Relaxed structures from a DFT study of CoCp(CO)2 adsorbed on bare Co(0001)

They can include metastable forms and reference structures, such as a clean host or a free molecule. Learned potentials proposed many of the starting structures, and made any amorphous part.

A slab (C7Co65H5O2, net moment 115.3 μB), relaxed in r2SCAN+rVV10 with the first 32 atoms held:
79
Lattice="9.8533 0 0 -4.9267 8.5332 0 0 0 27" pbc="T T F"
Co 0 1.422 5
Co 2.463 1.422 5
Co 4.927 1.422 5
Co 7.39 1.422 5
Co -1.232 3.555 5
Co 1.232 3.555 5
Co 3.695 3.555 5
Co 6.158 3.555 5
Co -2.463 5.689 5
Co 0 5.689 5
Co 2.463 5.689 5
Co 4.927 5.689 5
Co -3.695 7.822 5
Co -1.232 7.822 5
Co 1.232 7.822 5
Co 3.695 7.822 5
Co 1.232 0.711 7.001
Co 3.695 0.711 7.001
Co 6.158 0.711 7.001
Co 8.622 0.711 7.001
Co 0 2.844 7.001
Co 2.463 2.844 7.001
Co 4.927 2.844 7.001
Co 7.39 2.844 7.001
Co -1.232 4.978 7.001
Co 1.232 4.978 7.001
Co 3.695 4.978 7.001
Co 6.158 4.978 7.001
Co -2.463 7.111 7.001
Co 0 7.111 7.001
Co 2.463 7.111 7.001
Co 4.927 7.111 7.001
Co -0.039 1.44 9.04
Co 7.352 1.442 9.046
Co -1.261 3.572 9.047
Co -3.733 7.849 9.045
Co 1.19 7.839 9.036
Co 3.657 7.842 9.046
Co 4.882 1.442 9.063
Co 2.435 1.468 9.103
Co 1.222 3.568 9.102
Co 3.651 3.568 9.127
Co 6.117 3.574 9.065
Co -2.513 5.702 9.061
Co -0.032 5.695 9.053
Co 2.424 5.701 9.063
Co 4.888 5.701 9.064
Co -1.276 7.851 9.052
Co -0.035 7.122 10.937
Co 3.67 0.683 11.026
Co 6.173 0.715 10.955
Co 8.606 0.733 10.978
Co 1.195 0.751 10.974
Co -0.01 2.842 10.975
Co 4.953 2.828 11.034
Co 7.376 2.856 10.964
Co -1.287 4.975 10.962
Co 1.166 5.013 11.029
Co 3.667 5.049 11.037
Co 6.094 4.971 11.026
Co -2.522 7.115 10.961
Co 4.9 7.136 10.964
Co 2.446 7.167 10.956
Co 2.469 2.877 11.324
C 3.845 2.033 12.547
C 2.44 4.518 12.546
O 3.881 0.952 13.136
Co 4.055 3.787 13.142
O 1.527 5.083 13.148
H 6.56 5.219 13.514
C 5.733 4.739 14.021
H 6.412 2.619 14.203
H 4.244 6.389 14.239
C 5.668 3.373 14.414
C 4.523 5.364 14.433
C 4.432 3.166 15.098
C 3.728 4.391 15.111
H 4.079 2.222 15.481
H 2.738 4.555 15.507

A slab (C7Co65H5O2, net moment 115.7 μB), relaxed in r2SCAN+rVV10 with the first 32 atoms held:
79
Lattice="9.8533 0 0 -4.9267 8.5332 0 0 0 27" pbc="T T F"
Co 0 1.422 5
Co 2.463 1.422 5
Co 4.927 1.422 5
Co 7.39 1.422 5
Co -1.232 3.555 5
Co 1.232 3.555 5
Co 3.695 3.555 5
Co 6.158 3.555 5
Co -2.463 5.689 5
Co 0 5.689 5
Co 2.463 5.689 5
Co 4.927 5.689 5
Co -3.695 7.822 5
Co -1.232 7.822 5
Co 1.232 7.822 5
Co 3.695 7.822 5
Co 1.232 0.711 7.001
Co 3.695 0.711 7.001
Co 6.158 0.711 7.001
Co 8.622 0.711 7.001
Co 0 2.844 7.001
Co 2.463 2.844 7.001
Co 4.927 2.844 7.001
Co 7.39 2.844 7.001
Co -1.232 4.978 7.001
Co 1.232 4.978 7.001
Co 3.695 4.978 7.001
Co 6.158 4.978 7.001
Co -2.463 7.111 7.001
Co 0 7.111 7.001
Co 2.463 7.111 7.001
Co 4.927 7.111 7.001
Co 2.414 1.44 9.037
Co 4.893 1.445 9.024
Co 7.36 1.436 9.048
Co 1.193 3.579 9.048
Co 3.66 3.575 9.041
Co 6.132 3.572 9.038
Co 2.421 5.707 9.048
Co -0.025 1.43 9.073
Co -1.26 3.587 9.067
Co -2.493 5.71 9.074
Co -0.048 5.728 9.105
Co 4.886 5.719 9.056
Co -3.734 7.842 9.109
Co -1.281 7.841 9.086
Co 1.173 7.835 9.066
Co 3.661 7.834 9.064
Co 3.696 0.799 10.95
Co 4.904 2.874 10.949
Co 6.1 4.965 10.949
Co 6.129 0.734 10.965
Co 8.596 0.74 10.973
Co -0.003 2.835 10.97
Co 2.431 2.871 10.964
Co 7.369 2.851 10.967
Co -1.25 4.955 11.048
Co 1.217 5 10.979
Co 3.647 4.987 10.966
Co 2.389 7.137 10.964
Co 4.843 7.108 11.048
Co 1.253 0.719 11.119
Co -2.525 7.061 11.107
Co -0.062 7.165 11.151
C -1.277 6.456 12.523
C -3.69 7.899 12.521
Co -1.852 8.301 13.011
O 5.264 7.436 13.209
O -1.207 5.507 13.283
H 5.384 1.444 13.673
H 2.941 2.562 13.831
C 4.499 0.981 14.084
C 3.211 1.574 14.175
C -0.506 8.21 14.648
H 0.301 7.496 14.699
C 2.341 0.636 14.799
H 1.287 0.777 14.979
C -1.84 7.997 15.092
H -2.226 7.09 15.529

A slab (C7Co65H5O2, net moment 102.5 μB), relaxed in rev-vdW-DF2 with the first 32 atoms held:
79
Lattice="9.8918 0 0 -4.9459 8.5665 0 0 0 27.1053" pbc="T T F"
Co 0 1.428 5.019
Co 2.473 1.428 5.019
Co 4.946 1.428 5.019
Co 7.419 1.428 5.019
Co -1.237 3.569 5.019
Co 1.237 3.569 5.019
Co 3.709 3.569 5.019
Co 6.182 3.569 5.019
Co -2.473 5.711 5.019
Co 0 5.711 5.019
Co 2.473 5.711 5.019
Co 4.946 5.711 5.019
Co -3.709 7.853 5.019
Co -1.237 7.853 5.019
Co 1.237 7.853 5.019
Co 3.709 7.853 5.019
Co 1.237 0.714 7.028
Co 3.709 0.714 7.028
Co 6.182 0.714 7.028
Co 8.656 0.714 7.028
Co 0 2.855 7.028
Co 2.473 2.855 7.028
Co 4.946 2.855 7.028
Co 7.419 2.855 7.028
Co -1.237 4.997 7.028
Co 1.237 4.997 7.028
Co 3.709 4.997 7.028
Co 6.182 4.997 7.028
Co -2.473 7.139 7.028
Co 0 7.139 7.028
Co 2.473 7.139 7.028
Co 4.946 7.139 7.028
Co 1.241 7.847 9.04
Co 0.008 1.426 9.059
Co 2.482 1.444 9.096
Co 4.942 1.419 9.059
Co 7.426 1.424 9.053
Co -1.226 3.563 9.057
Co 1.261 3.558 9.097
Co 3.708 3.561 9.106
Co 6.186 3.563 9.06
Co -2.481 5.699 9.07
Co 0.002 5.697 9.052
Co 2.469 5.7 9.058
Co 4.948 5.706 9.059
Co -1.24 7.85 9.051
Co 3.716 7.848 9.053
Co -3.704 7.855 9.056
Co 1.226 0.728 11.003
Co 3.702 0.654 11.03
Co 6.225 0.703 10.975
Co 8.667 0.715 10.999
Co 0.01 2.833 11.005
Co 5.007 2.826 11.043
Co 7.441 2.845 10.992
Co -1.261 4.982 10.989
Co 1.187 5.014 11.031
Co 6.154 4.976 11.039
Co 3.717 5.057 11.041
Co -2.494 7.119 10.986
Co 0.001 7.133 10.962
Co 2.489 7.171 10.975
Co 4.952 7.155 10.991
Co 2.527 2.882 11.298
C 3.94 2.04 12.515
C 2.503 4.504 12.517
O 3.936 0.946 13.107
Co 4.136 3.806 13.135
O 1.559 5.054 13.11
H 6.534 5.424 13.552
C 5.743 4.861 14.046
H 6.594 2.788 14.176
H 4.12 6.391 14.307
C 5.785 3.48 14.403
C 4.482 5.379 14.474
C 4.566 3.157 15.084
C 3.764 4.326 15.13
H 4.287 2.171 15.447
H 2.76 4.402 15.539

A slab (C7Co65H5O2, net moment 104.6 μB), relaxed in vdW-DF2 with the first 32 atoms held:
79
Lattice="10.2031 0 0 -5.1016 8.8362 0 0 0 27.9585" pbc="T T F"
Co 0 1.472 5.178
Co 2.55 1.472 5.178
Co 5.102 1.472 5.178
Co 7.652 1.472 5.178
Co -1.276 3.681 5.178
Co 1.276 3.681 5.178
Co 3.826 3.681 5.178
Co 6.377 3.681 5.178
Co -2.55 5.891 5.178
Co 0 5.891 5.178
Co 2.55 5.891 5.178
Co 5.102 5.891 5.178
Co -3.826 8.1 5.178
Co -1.276 8.1 5.178
Co 1.276 8.1 5.178
Co 3.826 8.1 5.178
Co 1.276 0.736 7.249
Co 3.826 0.736 7.249
Co 6.377 0.736 7.249
Co 8.928 0.736 7.249
Co 0 2.945 7.249
Co 2.55 2.945 7.249
Co 5.102 2.945 7.249
Co 7.652 2.945 7.249
Co -1.276 5.155 7.249
Co 1.276 5.155 7.249
Co 3.826 5.155 7.249
Co 6.377 5.155 7.249
Co -2.55 7.363 7.249
Co 0 7.363 7.249
Co 2.55 7.363 7.249
Co 5.102 7.363 7.249
Co 0.006 1.464 9.344
Co 7.666 1.465 9.344
Co -1.266 3.676 9.349
Co 2.561 5.874 9.341
Co 5.109 5.875 9.34
Co -3.813 8.096 9.346
Co -1.267 8.095 9.338
Co 1.282 8.094 9.345
Co 3.836 8.09 9.338
Co 2.558 1.496 9.376
Co 5.115 1.495 9.374
Co 1.304 3.662 9.381
Co 3.835 3.666 9.382
Co 6.368 3.662 9.38
Co -2.543 5.88 9.352
Co 0.009 5.88 9.352
Co 1.269 0.711 11.335
Co 3.834 0.705 11.316
Co 6.4 0.709 11.335
Co 8.935 0.721 11.336
Co -0.014 2.938 11.34
Co 7.676 2.938 11.342
Co 1.271 5.161 11.342
Co 6.39 5.158 11.342
Co -2.544 7.354 11.344
Co 0.004 7.354 11.344
Co 2.56 7.353 11.323
Co 5.107 7.355 11.323
Co -1.27 5.149 11.356
Co 3.832 5.151 11.363
Co 2.514 2.937 11.57
Co 5.151 2.93 11.571
C 2.391 2.516 13.399
C 5.226 2.47 13.394
Co 3.834 3.862 13.616
H 2.635 6.622 14.102
O 1.815 1.841 14.19
O 5.765 1.755 14.176
H 5.329 6.446 14.188
C 4.629 5.744 14.613
C 3.209 5.835 14.563
C 2.673 4.712 15.271
H 1.625 4.493 15.4
C 4.969 4.569 15.36
H 5.968 4.221 15.563
C 3.761 3.936 15.781
H 3.682 3.027 16.353

The free adsorbate (C7CoH5O2), relaxed in rev-vdW-DF2:
15
C7CoH5O2
Co -0.182 0.477 -0.484
C -0.684 -1.396 0.328
C 0.636 -1.405 -0.196
C 1.428 -0.428 0.519
C 0.59 0.206 1.457
C -0.728 -0.366 1.315
H -1.512 -2.021 0.009
H 1 -2.042 -0.998
H 2.477 -0.21 0.339
H 0.868 1.004 2.139
H -1.605 -0.069 1.884
C 0.357 0.797 -2.092
O 0.719 1.009 -3.171
C -1.304 1.785 -0.515
O -2.061 2.662 -0.533

The free adsorbate (C7CoH5O2), relaxed in vdW-DF2:
15
C7CoH5O2
Co -0.2 0.52 -0.529
C -0.679 -1.414 0.348
C 0.639 -1.426 -0.182
C 1.438 -0.448 0.537
C 0.603 0.187 1.477
C -0.722 -0.378 1.333
H -1.502 -2.035 0.036
H 1.001 -2.067 -0.968
H 2.48 -0.239 0.36
H 0.882 0.975 2.156
H -1.588 -0.09 1.907
C 0.377 0.833 -2.165
O 0.761 1.028 -3.241
C -1.36 1.844 -0.538
O -2.13 2.711 -0.532
